Relaxed crystal structures

KInSb4 (Pnma), relaxed in HSEsol:
{"group": "Pnma", "cell": {"a": 10.572, "b": 4.256, "c": 18.321}, "sites": [["K", "4c", 0.6805, 0.75, 0.0643], ["In", "4c", 0.1837, 0.25, 0.1323], ["Sb", "4c", 0.3435, 0.75, 0.0975], ["Sb", "4c", 0.6148, 0.25, 0.2197], ["Sb", "4c", 0.9614, 0.25, 0.0466], ["Sb", "4c", 0.4375, 0.75, 0.2409]]}

CaIn4Te3 (I4/mcm), relaxed in HSEsol:
{"group": "I4/mcm", "cell": {"a": 8.645, "c": 12.551}, "sites": [["Ca", "4c", 0, 0, 0], ["In", "16l", 0.1467, 0.6467, 0.1665], ["Te", "4a", 0, 0, 0.25], ["Te", "8h", 0.3358, 0.8358, 0]]}

ZrAuIn (F-43m), relaxed in HSEsol:
{"group": "F-43m", "cell": {"a": 6.402}, "sites": [["In", "4a", 0, 0, 0], ["Zr", "4b", 0.5, 0.5, 0.5], ["Au", "4c", 0.25, 0.25, 0.25]]}

Zr5Pt2Au3In3Sn2 (Imm2), relaxed in HSEsol:
{"group": "Imm2", "cell": {"a": 4.498, "b": 22.507, "c": 6.379}, "sites": [["In", "2a", 0, 0, 0], ["In", "4d", 0, 0.1986, 0.0027], ["Sn", "4d", 0, 0.4, 0.0043], ["Zr", "2a", 0, 0, 0.5108], ["Zr", "4d", 0, 0.1999, 0.509], ["Zr", "4d", 0, 0.4006, 0.4929], ["Au", "2b", 0, 0.5, 0.7538], ["Au", "4d", 0, 0.3005, 0.7551], ["Pt", "4d", 0, 0.1, 0.7478]]}

Li2Zr3Pt2AuIn3 (I-4m2), relaxed in HSEsol:
{"group": "I-4m2", "cell": {"a": 4.534, "c": 19.401}, "sites": [["Au", "2a", 0, 0, 0], ["Pt", "4e", 0, 0, 0.3333], ["Li", "4e", 0, 0, 0.1684], ["In", "4f", 0, 0.5, 0.083], ["In", "2d", 0, 0.5, 0.75], ["Zr", "2c", 0, 0.5, 0.25], ["Zr", "4f", 0, 0.5, 0.9183]]}

Li2Ti3Pt2AuIn3 (I-4m2), relaxed in HSEsol:
{"group": "I-4m2", "cell": {"a": 4.402, "c": 18.87}, "sites": [["Au", "2a", 0, 0, 0], ["Pt", "4e", 0, 0, 0.3333], ["Li", "4e", 0, 0, 0.1679], ["In", "4f", 0, 0.5, 0.0818], ["In", "2d", 0, 0.5, 0.75], ["Ti", "2c", 0, 0.5, 0.25], ["Ti", "4f", 0, 0.5, 0.9175]]}

Li2Ti3Pd2AuIn3 (I-4m2), relaxed in HSEsol:
{"group": "I-4m2", "cell": {"a": 4.407, "c": 18.822}, "sites": [["Au", "2a", 0, 0, 0], ["Pd", "4e", 0, 0, 0.3333], ["Li", "4e", 0, 0, 0.1675], ["In", "4f", 0, 0.5, 0.0835], ["In", "2d", 0, 0.5, 0.75], ["Ti", "2c", 0, 0.5, 0.25], ["Ti", "4f", 0, 0.5, 0.9192]]}

Li2Ti3Pd2AuIn3 (I-4m2), relaxed in r2SCAN:
{"group": "I-4m2", "cell": {"a": 4.458, "c": 19.052}, "sites": [["Au", "2a", 0, 0, 0], ["Pd", "4e", 0, 0, 0.3334], ["Li", "4e", 0, 0, 0.1675], ["In", "4f", 0, 0.5, 0.0837], ["In", "2d", 0, 0.5, 0.75], ["Ti", "2c", 0, 0.5, 0.25], ["Ti", "4f", 0, 0.5, 0.9195]]}

Mg2Ti3Rh2AuIn3 (I-4m2), relaxed in r2SCAN:
{"group": "I-4m2", "cell": {"a": 4.433, "c": 19.929}, "sites": [["Au", "2a", 0, 0, 0], ["Rh", "4e", 0, 0, 0.3345], ["Mg", "4e", 0, 0, 0.1667], ["In", "4f", 0, 0.5, 0.0799], ["In", "2d", 0, 0.5, 0.75], ["Ti", "2c", 0, 0.5, 0.25], ["Ti", "4f", 0, 0.5, 0.9209]]}

Li2Ti3Pd2AuIn2Al (I-4m2), relaxed in r2SCAN:
{"group": "I-4m2", "cell": {"a": 4.407, "c": 18.862}, "sites": [["Au", "2a", 0, 0, 0], ["Pd", "4e", 0, 0, 0.3273], ["Li", "4e", 0, 0, 0.1709], ["In", "4f", 0, 0.5, 0.0849], ["Al", "2d", 0, 0.5, 0.75], ["Ti", "2c", 0, 0.5, 0.25], ["Ti", "4f", 0, 0.5, 0.9169]]}

Li2Ti3Pd2CuIn3 (I-4m2), relaxed in HSEsol:
{"group": "I-4m2", "cell": {"a": 4.321, "c": 18.799}, "sites": [["Cu", "2a", 0, 0, 0], ["Pd", "4e", 0, 0, 0.3354], ["Li", "4e", 0, 0, 0.1651], ["In", "4f", 0, 0.5, 0.0774], ["In", "2d", 0, 0.5, 0.75], ["Ti", "2c", 0, 0.5, 0.25], ["Ti", "4f", 0, 0.5, 0.9223]]}

Li2Ti3Pd2AuIn3 (Imm2), relaxed in HSEsol:
{"group": "Imm2", "cell": {"a": 4.39, "b": 13.195, "c": 6.301}, "sites": [["In", "2a", 0, 0, 0], ["In", "4d", 0, 0.3355, 0.0271], ["Ti", "2a", 0, 0, 0.5395], ["Ti", "4d", 0, 0.3349, 0.5068], ["Au", "2b", 0, 0.5, 0.7666], ["Pd", "4d", 0, 0.1715, 0.7692], ["Li", "4d", 0, 0.1641, 0.2675]]}

Li2Ti3Pd2AuIn3 (I4mm), relaxed in HSEsol:
{"group": "I4mm", "cell": {"a": 3.285, "c": 34.338}, "sites": [["Au", "2a", 0, 0, 0], ["Ti", "2a", 0, 0, 0.5451], ["Ti", "2a", 0, 0, 0.0905], ["Pd", "2a", 0, 0, 0.633], ["In", "2a", 0, 0, 0.179], ["Li", "2a", 0, 0, 0.7274], ["In", "2a", 0, 0, 0.2747], ["Li", "2a", 0, 0, 0.8226], ["In", "2a", 0, 0, 0.3703], ["Pd", "2a", 0, 0, 0.9166], ["Ti", "2a", 0, 0, 0.4565]]}

Li2Ti3Pd2AuIn3 (P3m1), relaxed in HSEsol:
{"group": "P3m1", "cell": {"a": 4.428, "c": 10.786}, "sites": [["In", "1a", 0, 0, 0.0065], ["Ti", "1c", "2/3", "1/3", 0.1562], ["Pd", "1a", 0, 0, 0.2539], ["In", "1b", "1/3", "2/3", 0.3144], ["Li", "1c", "2/3", "1/3", 0.4055], ["Ti", "1a", 0, 0, 0.4916], ["Au", "1b", "1/3", "2/3", 0.5764], ["In", "1c", "2/3", "1/3", 0.6675], ["Li", "1a", 0, 0, 0.7555], ["Ti", "1b", "1/3", "2/3", 0.8505], ["Pd", "1c", "2/3", "1/3", 0.9143]]}

Li2Ti3Pd2AgIn3 (Imm2), relaxed in HSEsol:
{"group": "Imm2", "cell": {"a": 4.397, "b": 13.21, "c": 6.307}, "sites": [["In", "2a", 0, 0, 0], ["In", "4d", 0, 0.3374, 0.0205], ["Ti", "2a", 0, 0, 0.5415], ["Ti", "4d", 0, 0.3334, 0.499], ["Ag", "2b", 0, 0.5, 0.7612], ["Pd", "4d", 0, 0.1723, 0.7644], ["Li", "4d", 0, 0.1644, 0.2608]]}
